Relaxed structures: amorphous SiO2/HfO2 with an oxide layer of 50% Al and 50% Yb

Each slab has the added oxide between SiO2 below and HfO2 above. Learned potentials melted, quenched and relaxed it. DFT then relaxed only its middle, for up to 12 steps.

A slab (Al4Hf24O108Si24Yb4), relaxed in r2SCAN:
164
Lattice="10.5 0 0 0 10.5 0 0 0 29" pbc="T T F"
O 8.038 7.598 5.492
O 9.515 9.741 5.515
O 1.297 8.131 5.578
O 1.598 0.231 5.742
O 1.614 5.299 5.695
O 8.597 4.931 5.878
O 2.584 2.646 5.992
O 6.602 9.758 5.971
Si 8.099 9.102 6.122
Si 0.568 9.525 6.075
Si 1.216 6.733 6.418
O 4.185 0.449 6.453
O 0.085 3.268 6.49
Si 1.607 3.85 6.5
Si 8.619 6.443 6.456
Si 2.69 1.112 6.574
O 10.165 6.702 6.858
Si 9.147 3.828 6.953
O 7.977 2.748 7.119
Si 5.559 10.349 7.111
O 8.351 9.051 7.734
O 0.426 9.484 7.701
O 7.773 6.522 7.829
O 2.138 6.81 7.753
O 6.371 1.012 7.858
O 2.039 4.202 8.018
O 2.243 1.185 8.144
O 9.152 0.88 8.319
Si 7.746 1.691 8.315
O 5.19 9.317 8.343
O 9.245 4.48 8.461
Si 9.56 9.828 8.489
Si 2.451 5.575 8.766
Si 8.066 5.465 9.009
O 4.051 5.562 9.011
O 4.279 3.01 9.108
O 6.657 4.666 9.088
Si 3.15 1.8 9.404
Si 5.078 4.388 9.488
O 4.118 0.633 9.924
O 7.545 2.028 9.898
O 9.789 9.245 9.946
Si 5.088 9.818 9.935
O 1.646 5.81 10.122
O 8.493 6.161 10.391
O 2.061 2.146 10.548
O 6.556 10.257 10.508
O 4.332 8.84 10.972
O 5.154 4.447 11.142
Si 7.403 1.024 11.239
Si 9.82 9.488 11.527
Si 1.534 5.893 11.728
O 8.657 0.056 11.868
Si 9.111 6.431 11.858
O 0.829 10.102 11.909
Al 1.569 1.3 11.972
O 8.424 2.413 12.126
O 10.478 5.562 12.068
O 9.507 8.005 12.169
O 6.202 1.593 12.274
O 2.59 4.747 12.294
Si 4.166 4.58 12.443
O 1.982 7.268 12.37
Yb 2.919 9.058 12.467
O 3.098 0.883 12.772
Yb 6.907 3.724 12.992
O 7.997 5.995 12.961
Al 4.698 1.496 13.173
O 0.511 2.042 13.181
O 4.987 5.786 13.214
O 4.58 3.264 13.26
Si 9.436 2.32 13.396
O 8.966 3.8 14.002
O 4.666 8.298 14.051
Si 4.841 6.729 14.528
O 5.081 0.552 14.684
O 8.876 1.406 14.667
O 2.813 9.759 14.798
Yb 8.428 6.968 14.853
O 8.421 8.94 14.978
O 6.531 3.107 15.119
Si 4.381 9.613 15.097
O 3.602 6.109 15.373
O 6.199 6.597 15.461
Al 9.154 10.375 15.525
Yb 1.994 1.078 15.56
O 3.467 2.89 15.673
O 10.202 6.148 15.733
Hf 8.438 3.363 15.886
O 0.391 10.166 15.89
Al 3.427 4.556 16.118
O 10.406 2.916 16.304
O 4.873 9.009 16.5
Hf 5.247 2.23 16.676
O 3.676 0.815 17
O 7.757 5.06 17.063
O 4.899 4.482 17.2
O 8.9 0.096 17.281
O 2.16 4.655 17.415
Hf 0.566 6.328 17.394
O 7.576 2.541 17.453
Hf 6.102 6.162 17.499
O 1.755 8.031 17.527
O 6.202 0.539 17.581
O 1.327 1.102 17.843
O 6.656 8.161 17.834
O 9.74 7.759 17.944
Si 5.653 9.529 17.878
Hf 0.316 9.691 17.887
Hf 0.541 3.052 18.124
O 10.095 4.874 18.471
O 4.327 2.626 18.678
O 4.417 6.407 18.75
Hf 3.094 0.966 18.908
Hf 8.017 1.007 18.885
O 4.38 9.536 18.939
Hf 8.209 4.196 19.01
Hf 3.447 4.486 19.071
Hf 3.011 7.925 19.082
O 9.503 2.487 19.173
Hf 8.267 8.257 19.159
O 7.267 6.126 19.374
O 2.022 2.891 19.545
O 1.937 6.206 19.537
O 1.853 9.701 19.493
O 9.507 9.832 19.457
O 6.947 9.797 19.558
O 6.972 2.757 19.676
O 3.023 0.986 21.17
O 8.273 0.986 21.174
O 3.02 4.486 21.172
O 8.273 4.486 21.176
O 3.023 7.986 21.169
O 8.274 7.985 21.175
O 0.494 0.986 21.363
O 5.745 0.986 21.367
O 0.493 4.487 21.367
O 5.743 4.484 21.366
O 0.494 7.987 21.366
O 5.747 7.985 21.366
Hf 1.609 2.737 21.654
Hf 6.86 2.736 21.659
Hf 1.608 6.238 21.653
Hf 6.859 6.234 21.657
Hf 1.61 9.736 21.651
Hf 6.861 9.736 21.656
Hf 4.273 0.984 22.756
Hf 9.526 0.985 22.758
Hf 4.272 4.484 22.757
Hf 9.523 4.485 22.761
Hf 4.273 7.985 22.754
Hf 9.524 7.986 22.759
O 2.978 2.738 23.129
O 8.229 2.738 23.134
O 2.977 6.24 23.128
O 8.227 6.237 23.133
O 2.978 9.739 23.126
O 8.229 9.738 23.132
O 0.171 2.734 23.18
O 5.42 2.735 23.184
O 0.17 6.236 23.181
O 5.418 6.234 23.179
O 0.171 9.736 23.179
O 5.42 9.734 23.179

A slab (Al4Hf24O108Si24Yb4), relaxed in r2SCAN:
164
Lattice="10.5 0 0 0 10.5 0 0 0 29" pbc="T T F"
O 3.55 8.438 5.292
O 6.117 7.909 5.354
O 8.722 7.001 5.525
O 0.806 8.001 5.487
O 2.307 5.9 5.733
Si 2.321 7.546 5.914
O 5.354 0.035 5.951
O 6.654 5.325 5.995
Si 4.986 8.916 5.979
Si 7.18 6.887 6.084
O 6.625 2.439 6.356
Si 10.06 7.42 6.391
O 7.717 10.283 6.82
Si 6.469 0.862 6.876
O 0.992 3.598 6.927
Si 6.401 3.985 6.937
Si 1.484 5.181 6.982
O 0.138 6.085 7.152
O 9.618 8.591 7.442
O 4.889 4.062 7.507
O 2.421 7.739 7.529
O 7.299 7.582 7.57
O 4.834 8.659 7.585
Si 8.091 9.01 7.807
O 7.447 4.266 8.136
O 2.571 5.163 8.208
Si 1.266 2.675 8.262
O 0.709 1.144 8.375
Si 3.432 8.661 8.379
O 2.777 10.134 8.372
O 6.251 1.048 8.501
O 2.889 2.609 8.453
Si 3.678 4.028 8.573
O 8.654 1.659 9.001
Si 1.577 0.148 9.333
O 7.837 9.624 9.267
Si 7.452 0.684 9.489
O 0.471 3.136 9.605
Si 7.645 4.378 9.832
O 4.295 4.544 9.948
O 3.674 8.201 9.89
O 0.582 9.497 9.915
Si 9.667 2.261 10.132
O 7.77 5.944 10.35
O 6.473 3.491 10.539
O 2.165 1.032 10.578
O 8.879 3.61 10.614
O 6.98 0.926 11.008
O 6.032 7.764 10.957
O 9.787 0.876 11.098
O 8.825 8.442 11.135
O 4.588 1.836 11.21
Si 10.045 9.648 11.191
Si 7.587 7.319 11.256
Si 4.417 7.769 11.258
Si 3.02 2.017 11.52
Si 6.124 2.247 11.508
Si 3.874 4.746 11.498
O 2.639 3.618 11.584
O 3.685 6.355 11.682
O 4.121 8.817 12.448
O 4.924 4.321 12.617
O 0.296 9.356 12.562
O 7.536 6.981 12.864
O 2.843 1.465 13.027
O 6.528 2.232 13.1
Al 3.784 9.164 14.076
O 8.334 9.307 14.11
Si 7.918 7.736 14.249
Yb 6.998 0.584 14.401
Si 2.118 1.059 14.371
O 0.642 1.697 14.496
Yb 5.581 3.824 14.489
Yb 0.234 8.594 14.471
O 2.224 9.938 14.527
O 9.265 7.006 14.814
O 5.021 10.101 14.98
O 3.921 7.722 15.123
O 6.717 7.741 15.332
O 9.565 3.737 15.382
O 3.534 4.775 15.434
O 8.836 1.067 15.505
O 1.323 6.91 15.539
O 3.01 1.805 15.553
Si 10.025 2.25 15.566
O 5.921 2.013 15.668
Al 2.971 6.416 15.827
O 6.382 4.987 15.938
Yb 10.134 5.598 16.198
Al 2.799 3.454 16.271
Hf 5.328 8.399 16.459
O 0.133 9.248 16.546
Al 9.643 0.159 16.845
Hf 4.697 1.016 16.782
O 1.332 3.959 17.006
O 0.049 1.731 17.073
O 6.249 10.075 17.217
O 3.565 9.826 17.371
O 3.763 2.826 17.614
O 3.129 6.99 17.584
O 8.475 6.088 17.655
Hf 6.692 5.167 17.782
O 5.737 7.061 17.911
Hf 1.306 8.174 17.938
O 0.454 6.417 18.049
O 7.206 3.243 18.074
O 8.707 10.291 18.25
Hf 1.107 3.033 18.809
O 1.284 10.125 18.803
O 4.957 1.068 19.005
O 10.149 4.308 19.23
O 5.024 4.972 19.238
Hf 6.705 10.064 19.188
Hf 4.246 6.97 19.302
Hf 3.317 10.201 19.34
Hf 9.422 6.346 19.371
Hf 8.525 3.033 19.47
Hf 4.2 3.165 19.528
O 10.332 8.206 19.523
O 4.988 8.89 19.518
O 10.22 1.737 19.643
O 2.472 4.289 19.739
Hf 10 10.183 19.744
O 2.578 8.216 19.812
O 2.546 1.621 19.888
O 7.537 1.284 20.016
O 7.804 4.953 19.969
O 7.671 8.521 19.981
O 3.71 10.12 21.546
O 3.707 3.13 21.552
O 8.956 3.128 21.551
O 3.708 6.619 21.551
O 8.956 6.624 21.55
O 8.963 10.122 21.55
O 1.177 3.123 21.741
O 6.428 3.124 21.745
O 1.178 6.622 21.742
O 6.429 6.622 21.747
O 1.183 10.123 21.749
O 6.433 10.121 21.739
Hf 2.294 1.374 22.031
Hf 7.546 1.375 22.027
Hf 2.297 4.874 22.033
Hf 7.546 4.873 22.033
Hf 2.297 8.371 22.029
Hf 7.549 8.372 22.032
Hf 4.959 3.123 23.137
Hf 10.208 3.123 23.135
Hf 4.96 6.621 23.138
Hf 10.21 6.622 23.136
Hf 4.962 10.12 23.13
Hf 10.209 10.122 23.138
O 3.663 1.375 23.502
O 8.91 1.377 23.503
O 3.664 4.88 23.511
O 8.915 4.88 23.508
O 3.666 8.373 23.501
O 8.916 8.375 23.508
O 0.853 1.374 23.56
O 6.104 1.37 23.552
O 0.857 4.87 23.559
O 6.108 4.869 23.562
O 0.859 8.37 23.558
O 6.109 8.374 23.559

A slab (Al4Hf24O108Si24Yb4), relaxed in r2SCAN:
164
Lattice="10.5 0 0 0 10.5 0 0 0 29" pbc="T T F"
O 10.174 3.996 5.369
O 0.719 6.55 5.437
O 10.313 9.225 5.529
O 7.575 3.194 5.671
O 2.319 4.42 5.747
O 6.128 1.006 5.847
O 9.475 1.37 5.76
O 4.923 3.544 6.021
Si 0.816 5 6.001
Si 9.132 2.937 6.077
Si 0.765 8.012 6.14
O 2.261 8.677 6.2
Si 6.217 2.586 6.348
O 4.152 6.164 6.289
Si 10.264 0.127 6.414
O 5.412 8.695 6.423
Si 3.755 4.588 6.52
O 3.888 0.28 6.6
O 1.303 0.606 6.63
Si 5.433 10.312 6.741
Si 2.505 10.096 7.003
Si 4.936 7.294 7.166
O 0.504 5.069 7.599
O 6.242 6.45 7.613
O 9.269 3.171 7.681
O 0.287 7.834 7.685
O 9.679 10.195 7.877
O 6.409 2.52 7.973
O 8.171 8.088 8.034
O 3.454 4.271 8.084
O 6.099 10.469 8.224
Si 9.619 8.668 8.434
Si 9.75 4.507 8.466
O 4.032 7.667 8.47
O 8.523 5.543 8.593
Si 7.463 6.754 8.606
O 2.544 9.824 8.595
Si 6.594 1.3 9.034
Si 4.681 3.557 9.133
O 4.883 1.961 9.532
Si 3.247 8.658 9.486
O 5.553 4.637 9.761
O 10.315 4.133 9.94
O 7.712 1.351 10.098
O 7.071 7.041 10.143
O 9.982 8.645 10.056
O 2.057 7.924 10.334
O 4.2 9.367 10.579
Si 0.794 8.593 11.076
O 8.224 3.611 11.341
Si 9.613 4.439 11.376
Si 7.543 2.185 11.557
O 9.436 6.005 11.576
Si 6.438 7.102 11.605
O 4.935 6.493 11.663
O 1.022 10.094 11.662
O 6.002 2.468 11.886
O 6.33 8.73 11.94
Si 4.837 9.335 12.076
O 8.201 1.098 12.492
O 0.328 7.89 12.534
O 4.762 0.302 12.715
O 10.381 3.865 12.722
Yb 9.59 10.214 12.837
O 7.323 6.567 12.885
O 3.492 2.43 13.028
O 2.475 6.221 13.006
Si 3.992 6.699 12.986
Al 9.133 6.99 13.004
Si 5.008 1.948 13.052
O 3.942 8.37 13.052
Yb 2.346 0.704 13.213
O 0.294 1.227 13.679
Al 1.237 6.97 13.912
O 8.799 8.529 13.957
Si 9.84 4.353 14.182
O 4.795 6.019 14.202
O 10.263 5.984 14.247
O 8.256 4.46 14.322
O 5.796 2.238 14.416
Hf 6.598 5.553 14.777
O 2.807 10.267 14.92
O 8.561 1.27 15.116
Si 10.143 1.619 15.128
O 10.428 3.28 15.327
Al 6.913 1.613 15.542
O 1.587 7.661 15.477
Yb 7.779 8.98 15.815
O 6.3 10.487 15.9
O 0.282 0.471 16.03
O 6.712 7.12 16.008
Al 2.537 9.058 16.057
O 6.237 4.335 16.203
O 6.815 2.001 17.346
O 3.985 8.79 17.275
O 9.251 8.946 17.439
O 1.637 5.322 17.505
O 9.546 5.397 17.567
Yb 0.439 7.169 17.567
O 1.518 9.199 17.556
O 4.321 1.98 17.684
O 1.544 2.071 17.696
O 4.461 5.502 17.74
O 9.548 2.077 17.752
Hf 5.485 3.657 17.85
Hf 5.444 7.29 17.777
Hf 5.631 0.303 17.853
O 6.59 8.988 17.879
Hf 0.362 0.39 17.995
Hf 0.404 3.764 17.973
O 7.012 6.883 18.956
Hf 8.161 2.082 19.115
O 7.089 3.878 19.066
Hf 2.919 5.491 19.112
Hf 2.923 2.019 19.174
Hf 8.404 5.513 19.18
O 1.84 7.243 19.215
Hf 2.893 9.001 19.165
Hf 8.193 8.96 19.155
O 7.061 0.388 19.288
O 4.341 0.112 19.507
O 1.818 0.275 19.47
O 1.79 3.784 19.477
O 9.532 0.145 19.573
O 4.304 3.733 19.61
O 9.61 3.77 19.639
O 9.521 7.289 19.582
O 4.361 7.394 19.56
O 3.175 2.01 21.248
O 3.174 9 21.25
O 8.426 2.012 21.252
O 3.167 5.496 21.251
O 8.416 5.496 21.253
O 8.426 8.999 21.251
O 0.449 2.002 21.442
O 5.7 2.005 21.445
O 0.443 5.498 21.447
O 0.45 8.996 21.439
O 5.696 9.001 21.446
O 5.692 5.504 21.452
Hf 9.836 0.248 21.733
Hf 4.585 0.254 21.734
Hf 9.826 3.748 21.738
Hf 4.579 3.752 21.738
Hf 9.831 7.247 21.735
Hf 4.579 7.251 21.738
Hf 1.917 2.001 22.83
Hf 7.168 2.004 22.835
Hf 1.912 5.496 22.834
Hf 7.163 5.501 22.838
Hf 1.916 8.997 22.83
Hf 7.166 9.001 22.832
O 3.207 0.253 23.199
O 8.459 0.253 23.199
O 3.203 3.75 23.208
O 8.453 3.752 23.213
O 3.204 7.249 23.205
O 8.456 7.249 23.203
O 0.768 0.247 23.258
O 6.019 0.252 23.26
O 0.762 3.748 23.264
O 6.012 3.752 23.267
O 0.765 7.249 23.263
O 6.015 7.256 23.268

A slab (Al4Hf24O108Si24Yb4), relaxed in r2SCAN:
164
Lattice="10.5 0 0 0 10.5 0 0 0 29" pbc="T T F"
O 3.506 0.895 5.342
O 6.03 0.002 5.469
O 0.724 1.404 5.492
O 8.492 1.073 5.57
O 3.828 8.836 5.781
Si 4.524 10.298 6.005
Si 2.151 1.126 6.225
Si 9.848 1.529 6.349
O 1.508 7.546 6.343
Si 7.138 0.727 6.415
O 7.426 4.479 6.398
O 4.62 3.964 6.454
O 1.972 4.996 6.551
O 9.909 5.659 6.632
O 9.697 3.078 6.756
Si 2.565 8.672 6.825
O 1.912 10.171 6.947
O 6.497 2.115 6.986
Si 0.924 6.165 7.016
O 2.488 2.455 7.121
Si 6.124 3.7 7.057
Si 3.104 3.962 7.122
Si 8.919 4.444 7.104
O 4.598 0.019 7.643
O 7.571 10.186 7.598
O 9.974 0.565 7.663
O 3.237 8.404 8.3
Si 8.942 10.105 8.481
O 6.092 4.233 8.601
O 3.309 4.565 8.587
O 0.801 6.593 8.586
O 8.658 4.427 8.723
O 9.435 8.549 8.715
Si 4.135 9.627 8.928
Si 4.776 4.895 9.333
O 5.093 6.463 9.404
Si 10.284 7.423 9.535
O 3.232 0.22 9.712
O 5.285 9.002 9.85
O 8.612 0.091 9.975
O 9.234 6.432 10.218
Si 8.641 4.928 10.278
O 2.428 2.788 10.484
Si 4.992 7.583 10.579
O 0.826 7.896 10.702
Si 2.97 1.29 10.896
O 4.445 4.403 10.876
O 7.161 5.13 10.985
O 3.451 7.553 11.07
O 9.437 3.959 11.286
O 1.927 5.428 11.283
Si 2.871 4.088 11.351
Si 1.981 7.055 11.478
Si 8.32 0.237 11.555
O 4.485 1.567 11.566
O 6.073 7.346 11.737
O 6.725 0.326 11.81
O 1.932 0.657 11.907
O 9.125 1.516 12.04
Si 6.898 6.073 12.314
Si 5.281 0.412 12.513
O 8.857 9.508 12.485
Si 9.069 3.026 12.629
O 4.393 9.614 12.645
O 3.078 3.706 12.902
O 8.33 6.485 12.934
Yb 5.456 3.305 13.001
O 1.816 7.589 13.02
O 7.561 3.299 13.127
Yb 2.405 9.736 13.232
O 6.012 5.379 13.485
O 10.222 3.18 13.738
O 5.353 1.28 13.894
Si 9.185 9.651 14.074
O 0.047 5.92 14.348
O 0.199 10.244 14.261
Yb 1.544 3.913 14.369
Si 9.065 6.581 14.373
Al 1.385 7.004 14.632
O 9.289 8.154 14.713
O 2.783 0.484 14.92
O 8.074 10.451 14.932
O 2.514 5.754 15.055
O 5.25 3.409 15.179
O 8.16 6 15.549
Hf 6.513 4.92 15.577
O 1.473 8.342 15.725
Hf 4.371 1.595 15.786
O 2.702 2.927 15.825
O 5.04 10.06 15.97
Hf 1.229 10.435 15.969
O 5.259 6.363 16.085
Al 6.769 10.364 16.078
Al 3.629 5.84 16.348
O 8.199 3.285 16.365
O 0.599 1.731 16.558
Al 9.76 2.765 16.874
O 6.369 1.389 16.956
O 7.091 8.93 17.12
O 0.2 4.131 17.47
O 3.163 7.151 17.499
Yb 4.901 8.533 17.511
O 10.361 9.639 17.524
O 2.645 9.796 17.459
O 6.425 4.498 17.598
O 3.282 4.658 17.609
O 10.301 6.973 17.62
Hf 2.063 3.024 17.787
O 3.726 1.751 17.878
Hf 7.301 2.746 18.021
Hf 1.451 8.118 17.953
Hf 8.726 8.298 17.983
O 9.08 1.763 18.29
Hf 10.345 5.44 19.045
O 1.417 1.542 19.122
O 8.301 6.713 19.065
O 5.14 6.872 19.06
Hf 3.135 0.287 19.156
Hf 10.262 0.38 19.207
Hf 6.623 5.594 19.263
Hf 3.397 5.766 19.267
O 1.504 6.702 19.404
O 4.671 9.576 19.397
O 8.348 4.138 19.523
O 1.567 4.225 19.589
O 1.419 9.473 19.63
O 8.758 9.471 19.562
O 4.94 4.363 19.732
O 3.209 0.191 21.267
O 6.713 0.192 21.268
O 10.214 0.193 21.263
O 3.2 5.443 21.259
O 6.705 5.442 21.255
O 10.215 5.442 21.259
O 3.212 2.915 21.46
O 6.716 2.917 21.457
O 10.215 2.916 21.462
O 3.208 8.166 21.46
O 6.71 8.166 21.451
O 10.209 8.167 21.454
Hf 1.463 4.033 21.747
Hf 4.962 4.032 21.741
Hf 8.466 4.03 21.744
Hf 1.458 9.284 21.748
Hf 8.46 9.284 21.747
Hf 4.96 9.283 21.751
Hf 3.206 6.694 22.845
Hf 6.707 6.696 22.84
Hf 10.208 6.697 22.844
Hf 3.214 1.446 22.85
Hf 6.715 1.449 22.85
Hf 10.214 1.444 22.851
O 1.461 0.152 23.222
O 4.963 0.153 23.224
O 8.468 0.153 23.221
O 1.459 5.404 23.221
O 4.955 5.403 23.21
O 8.459 5.405 23.211
O 1.465 2.595 23.278
O 4.966 2.596 23.27
O 8.464 2.596 23.277
O 1.455 7.846 23.274
O 4.96 7.843 23.272
O 8.456 7.845 23.271

A slab (Al4Hf24O108Si24Yb4), relaxed in r2SCAN:
164
Lattice="10.5 0 0 0 10.5 0 0 0 29" pbc="T T F"
O 3.889 1.062 5.449
O 4.682 3.587 5.365
O 5.248 6.187 5.442
O 7.399 4.626 5.477
O 4.439 8.883 5.539
O 2.062 2.992 5.802
O 0.279 1.008 5.881
Si 5.783 4.693 5.86
Si 3.622 2.554 6.088
O 9.86 3.636 6.053
O 8.658 9.953 6.138
O 9.553 6.292 6.211
Si 5.192 7.603 6.237
Si 4.602 10.347 6.246
O 6.201 0.14 6.414
Si 0.587 2.57 6.373
Si 8.778 4.847 6.377
O 6.732 8.081 6.514
O 0.325 8.695 6.648
Si 10.162 10.208 6.679
Si 7.301 9.563 6.916
Si 10.303 7.266 7.302
O 5.727 4.439 7.453
O 4.367 7.405 7.607
O 3.867 2.398 7.708
O 4.069 10.345 7.791
O 8.222 4.952 7.924
O 1.017 6.368 7.918
O 0.714 2.523 7.989
O 10.142 0.188 8.233
O 9.318 7.638 8.547
O 7.586 9.566 8.519
Si 6.739 4.906 8.61
Si 4.22 1.172 8.733
Si 10.347 1.604 9
Si 4.479 6.776 9.081
O 5.995 6.195 9.2
O 3.229 5.782 9.284
O 5.616 1.612 9.426
Si 1.68 6.283 9.411
O 8.885 2.063 9.552
Si 8.506 8.66 9.55
O 6.752 3.872 9.814
O 3.48 0.557 10.095
O 1.8 7.771 10.125
O 4.575 7.987 10.158
O 0.787 1.462 10.287
O 0.85 5.267 10.344
Si 5.845 2.776 10.545
O 7.324 8.102 10.479
O 9.507 9.356 10.648
Si 8.563 2.667 11.046
O 9.034 4.186 11.004
Si 5.885 8.139 11.136
O 4.514 3.321 11.221
Si 10.147 5.265 11.457
Si 4.068 10.442 11.476
O 7.033 2.226 11.585
O 9.37 6.635 11.623
O 5.54 9.71 11.635
Si 2.167 7.971 11.702
Si 0.533 1.526 11.886
O 5.861 6.891 12.143
O 9.501 1.996 12.18
Si 10.061 9.225 12.195
O 2.981 9.404 12.183
O 3.009 6.756 12.269
O 1.677 2.508 12.437
O 0.492 0.034 12.451
Al 3.419 2.765 12.475
O 0.763 8.112 12.488
O 4.188 1.145 12.562
O 0.238 4.93 12.967
O 9.011 8.929 13.376
Si 6.115 6.713 13.748
Yb 9.401 6.733 13.749
Yb 6.196 0.985 13.795
O 3.28 3.768 13.897
Al 3.292 6.588 13.958
Al 1.474 4.216 14.114
O 7.49 6.024 14.11
O 5.723 8.179 14.248
Al 3.065 9.851 14.27
O 4.843 5.825 14.377
O 5.945 2.837 14.625
O 1.794 0.326 14.834
O 1.979 5.808 14.778
O 2.961 8.161 14.752
O 4.614 10.432 14.796
O 0.792 3.203 15.309
O 7.234 10.476 15.299
Hf 4.718 3.968 15.477
O 10.249 7.645 15.489
Yb 9.069 9.448 15.812
Hf 5.828 9.189 15.958
Hf 1.553 7.45 16.142
Hf 1.099 1.517 16.193
O 7.461 7.93 16.24
O 3.673 2.687 16.513
O 9.851 0.8 16.603
O 5.648 4.98 17.247
O 1.66 9.036 17.272
O 1.879 6.091 17.476
O 5.228 7.911 17.507
O 5.247 10.414 17.574
Hf 6.846 6.716 17.657
O 2.003 1.079 17.976
Hf 3.993 1.371 17.999
O 8.869 9.337 17.965
O 8.796 6.431 18.31
O 8.97 2.988 18.401
Yb 8.85 0.895 18.713
O 5.072 2.55 19.047
Hf 1.785 9.722 19.14
Hf 5.242 4.401 19.253
Hf 9.022 4.626 19.301
Hf 1.978 6.573 19.323
Hf 5.303 9.153 19.264
O 6.903 7.82 19.387
O 3.276 8.157 19.378
O 0.498 8.001 19.494
Hf 8.992 8.216 19.482
O 3.688 0.127 19.702
O 7.049 5.131 19.699
O 7.05 0.022 19.753
O 0.055 0.153 19.773
O 0.283 5.345 19.823
O 3.619 5.382 19.758
O 1.871 4.06 21.394
O 5.37 4.059 21.394
O 8.865 4.061 21.397
O 1.88 9.31 21.39
O 5.382 9.309 21.395
O 8.876 9.312 21.391
O 1.873 1.339 21.584
O 5.374 1.338 21.591
O 8.873 1.342 21.588
O 1.874 6.588 21.588
O 5.376 6.589 21.59
O 8.875 6.589 21.589
Hf 0.123 0.227 21.87
Hf 3.623 0.225 21.874
Hf 7.124 0.225 21.877
Hf 0.123 5.475 21.877
Hf 3.624 5.476 21.875
Hf 7.123 5.474 21.878
Hf 1.871 2.811 22.977
Hf 5.37 2.813 22.98
Hf 8.87 2.812 22.981
Hf 1.877 8.063 22.976
Hf 5.379 8.062 22.981
Hf 8.877 8.062 22.978
O 0.127 9.358 23.343
O 0.123 1.664 23.401
O 3.618 1.667 23.4
O 7.122 1.665 23.405
O 0.116 4.107 23.351
O 3.619 4.11 23.352
O 7.114 4.107 23.355
O 0.128 6.916 23.404
O 3.626 6.919 23.4
O 7.128 6.915 23.406
O 3.628 9.361 23.352
O 7.13 9.358 23.353

A slab (Al4Hf24O108Si24Yb4), relaxed in r2SCAN:
164
Lattice="10.5 0 0 0 10.5 0 0 0 29" pbc="T T F"
O 6.337 0.711 5.424
O 6.951 3.549 5.354
O 4.456 2.57 5.725
O 8.089 6.135 5.68
O 9.718 8.455 5.737
Si 6.037 2.273 5.866
O 7.079 8.586 5.906
O 1.895 8.942 5.888
O 0.237 0.528 6.031
Si 7.242 4.876 6.327
Si 8.378 7.651 6.272
Si 0.393 9.435 6.33
Si 6.135 9.835 6.346
O 2.039 2.406 6.361
O 3.613 6.975 6.416
O 4.548 9.423 6.396
O 5.799 5.492 6.72
Si 3.227 8.515 6.743
Si 0.662 1.818 6.937
O 9.952 2.892 6.852
Si 3.451 2.865 6.98
O 3.433 4.455 7.263
Si 4.321 5.8 7.286
O 6.229 2.314 7.463
O 8.01 4.345 7.671
O 6.647 10.227 7.843
O 8.595 7.397 7.859
O 0.296 9.447 7.943
Si 8.977 3.139 8.135
O 2.76 8.645 8.317
O 3.767 2.085 8.398
Si 6.831 1.205 8.464
O 0.946 1.65 8.548
O 8.358 1.677 8.566
O 4.397 6.359 8.783
Si 1.286 8.733 9.005
O 0.512 7.299 9.181
Si 9.279 7.459 9.292
O 9.465 3.717 9.583
O 5.809 1.205 9.817
Si 4.324 2.033 9.887
Si 1.48 1.015 10.037
O 8.975 8.807 10.023
O 8.92 6.195 10.235
O 1.323 9.877 10.152
Si 4.311 7.028 10.255
O 4.97 8.458 10.426
O 3.104 1.167 10.486
O 7.054 4.351 10.496
O 2.703 7.031 10.611
O 4.665 3.364 10.7
Si 8.648 4.643 10.669
O 0.641 1.807 11.129
O 1.037 4.885 11.1
Si 1.283 6.435 11.052
O 4.995 5.931 11.215
Si 5.674 4.498 11.334
Yb 5.544 10.046 11.581
O 0.534 7.346 12.101
Yb 9.004 8.534 12.06
O 9.082 4.351 12.213
Hf 0.463 3.322 12.362
O 7.347 9.811 12.421
O 5.974 4.349 12.904
O 7.682 7.218 12.952
O 2.173 3.434 13.111
O 3.308 0.968 13.327
O 9.453 1.254 13.393
O 2.353 8.836 13.44
O 4.871 9.397 13.45
O 6.93 2.002 13.703
O 10.266 9.19 13.736
Si 3.379 9.949 13.903
Al 1.012 7.861 14.027
Al 3.197 2.523 14.157
Si 6.106 3.309 14.158
Yb 8.285 5.841 14.294
Yb 6.8 8.839 14.327
Si 9.818 0.057 14.426
Al 8.512 2.394 14.434
O 10.233 6.551 14.479
O 10.255 3.26 14.564
O 4.692 3.106 14.822
O 7.323 3.988 15.111
O 8.46 10.138 15.268
O 0.483 0.729 15.364
O 3.279 10.223 15.522
O 7.403 7.235 15.588
Si 0.59 2.319 15.668
O 2.182 2.806 15.652
O 1.7 7.361 15.693
O 5.908 10.255 15.866
O 8.637 2.097 16.201
Al 0.099 6.582 16.211
Si 4.461 9.887 16.53
O 9.119 5.415 16.892
Hf 7.624 0.35 16.989
O 4.432 8.313 17
O 9.802 7.97 17.094
O 0.483 2.587 17.27
Hf 7.738 3.754 17.314
O 1.08 5.554 17.39
O 6.55 2.048 17.486
O 6.584 5.408 17.543
Hf 2.288 3.752 17.641
Hf 7.853 7.131 17.557
Hf 2.599 7.27 17.64
O 3.629 5.254 17.708
O 7.088 9 17.797
O 1.732 8.984 17.874
O 4.429 0.084 18.003
O 9.18 0.27 18.335
O 3.516 2.586 18.493
Hf 0.079 8.878 18.825
O 9.002 3.58 18.867
Hf 5.229 1.84 19.005
Hf 10.288 1.804 19.026
Hf 10.228 5.405 18.995
Hf 5.167 5.553 18.988
Hf 5.36 8.858 18.971
O 9.068 6.959 19.234
O 3.979 7.3 19.207
O 1.151 3.716 19.409
O 6.102 3.694 19.439
O 1.149 7.069 19.411
O 6.454 7.135 19.402
O 0.947 0.268 19.515
O 6.315 0.173 19.56
O 5.183 1.924 21.096
O 10.435 1.924 21.089
O 5.184 5.424 21.096
O 10.435 5.425 21.09
O 5.185 8.923 21.096
O 10.435 8.924 21.091
O 2.462 1.919 21.291
O 7.71 1.919 21.291
O 2.462 5.42 21.289
O 7.711 5.42 21.291
O 2.463 8.919 21.288
O 7.713 8.918 21.291
Hf 1.35 0.169 21.575
Hf 6.599 0.168 21.58
Hf 1.35 3.669 21.574
Hf 6.598 3.67 21.58
Hf 1.349 7.169 21.573
Hf 6.599 7.169 21.58
Hf 3.935 1.918 22.68
Hf 9.187 1.919 22.675
Hf 3.934 5.419 22.68
Hf 9.186 5.419 22.676
Hf 3.934 8.918 22.679
Hf 9.187 8.917 22.677
O 10.482 0.173 23.047
O 10.482 3.671 23.046
O 10.483 7.172 23.048
O 2.79 0.169 23.102
O 5.23 0.171 23.052
O 8.042 0.169 23.103
O 2.789 3.67 23.102
O 5.231 3.671 23.054
O 8.042 3.67 23.102
O 2.789 7.169 23.101
O 5.23 7.172 23.054
O 8.041 7.168 23.104
